Relaxed crystal structures

U2BN (P21/m), relaxed in r2SCAN:
{"group": "P2_1/m", "cell": {"a": 3.709, "b": 3.242, "c": 9.452, "beta": 91.68}, "sites": [["U", "2e", 0.0275, 0.25, 0.1535], ["U", "2e", 0.2624, 0.25, 0.6381], ["B", "2e", 0.5075, 0.25, 0.955], ["N", "2e", 0.2681, 0.25, 0.4031]]}

U2BN (P21/m), no spin, relaxed in r2SCAN:
{"group": "P2_1/m", "cell": {"a": 3.604, "b": 3.256, "c": 9.327, "beta": 91.2}, "sites": [["U", "2e", 0.0218, 0.25, 0.1633], ["U", "2e", 0.2711, 0.25, 0.6462], ["B", "2e", 0.5068, 0.25, 0.9562], ["N", "2e", 0.2791, 0.25, 0.409]]}

UN (P63/mmc), no spin, relaxed in r2SCAN:
{"group": "P6_3/mmc", "cell": {"a": 3.481, "c": 5.471}, "sites": [["U", "2a", 0, 0, 0], ["N", "2c", "1/3", "2/3", 0.25]]}

U9B2N9 (Cmmm), relaxed in r2SCAN:
{"group": "Cmmm", "cell": {"a": 3.372, "b": 46.406, "c": 3.564}, "sites": [["U", "2a", 0, 0, 0], ["U", "4i", 0, 0.1059, 0], ["U", "4i", 0, 0.2143, 0], ["U", "4j", 0, 0.3412, 0.5], ["U", "4j", 0, 0.447, 0.5], ["B", "4j", 0, 0.2586, 0.5], ["N", "2c", 0.5, 0, 0.5], ["N", "4i", 0, 0.053, 0], ["N", "4i", 0, 0.1592, 0], ["N", "4j", 0, 0.2909, 0.5], ["N", "4j", 0, 0.394, 0.5]]}

U9B2N9 (P3m1), relaxed in r2SCAN:
{"group": "P3m1", "cell": {"a": 3.509, "c": 26.544}, "sites": [["U", "1a", 0, 0, 0.0666], ["U", "1b", "1/3", "2/3", 0.172], ["U", "1c", "2/3", "1/3", 0.2756], ["U", "1a", 0, 0, 0.3835], ["U", "1c", "2/3", "1/3", 0.5021], ["U", "1a", 0, 0, 0.61], ["U", "1b", "1/3", "2/3", 0.7138], ["U", "1c", "2/3", "1/3", 0.8176], ["U", "1a", 0, 0, 0.9232], ["B", "1b", "1/3", "2/3", -0.0054], ["B", "1c", "2/3", "1/3", -0.0049], ["N", "1c", "2/3", "1/3", 0.1213], ["N", "1a", 0, 0, 0.2238], ["N", "1b", "1/3", "2/3", 0.3289], ["N", "1c", "2/3", "1/3", 0.4109], ["N", "1a", 0, 0, 0.4746], ["N", "1b", "1/3", "2/3", 0.5567], ["N", "1c", "2/3", "1/3", 0.6615], ["N", "1a", 0, 0, 0.7659], ["N", "1b", "1/3", "2/3", 0.8687]]}

U9B2N9 (C2/m), relaxed in r2SCAN:
{"group": "C2/m", "cell": {"a": 46.354, "b": 3.37, "c": 3.57, "beta": 92.64}, "sites": [["U", "2a", 0, 0, 0], ["U", "4i", 0.1059, 0, 0.9919], ["U", "4i", 0.214, 0, 0.9806], ["U", "4i", 0.3413, 0, 0.5136], ["U", "4i", 0.447, 0, 0.5032], ["B", "4i", 0.2587, 0, 0.5102], ["N", "2d", 0, 0.5, 0.5], ["N", "4i", 0.053, 0, 0.997], ["N", "4i", 0.1596, 0, 0.9862], ["N", "4i", 0.291, 0, 0.525], ["N", "4i", 0.3939, 0, 0.5072]]}

U9B2N9 (Cmmm), no spin, relaxed in r2SCAN:
{"group": "Cmmm", "cell": {"a": 3.348, "b": 45.811, "c": 3.486}, "sites": [["U", "2a", 0, 0, 0], ["U", "4i", 0, 0.1059, 0], ["U", "4i", 0, 0.2146, 0], ["U", "4j", 0, 0.3415, 0.5], ["U", "4j", 0, 0.4471, 0.5], ["B", "4j", 0, 0.2584, 0.5], ["N", "2c", 0.5, 0, 0.5], ["N", "4i", 0, 0.053, 0], ["N", "4i", 0, 0.1597, 0], ["N", "4j", 0, 0.2912, 0.5], ["N", "4j", 0, 0.3944, 0.5]]}
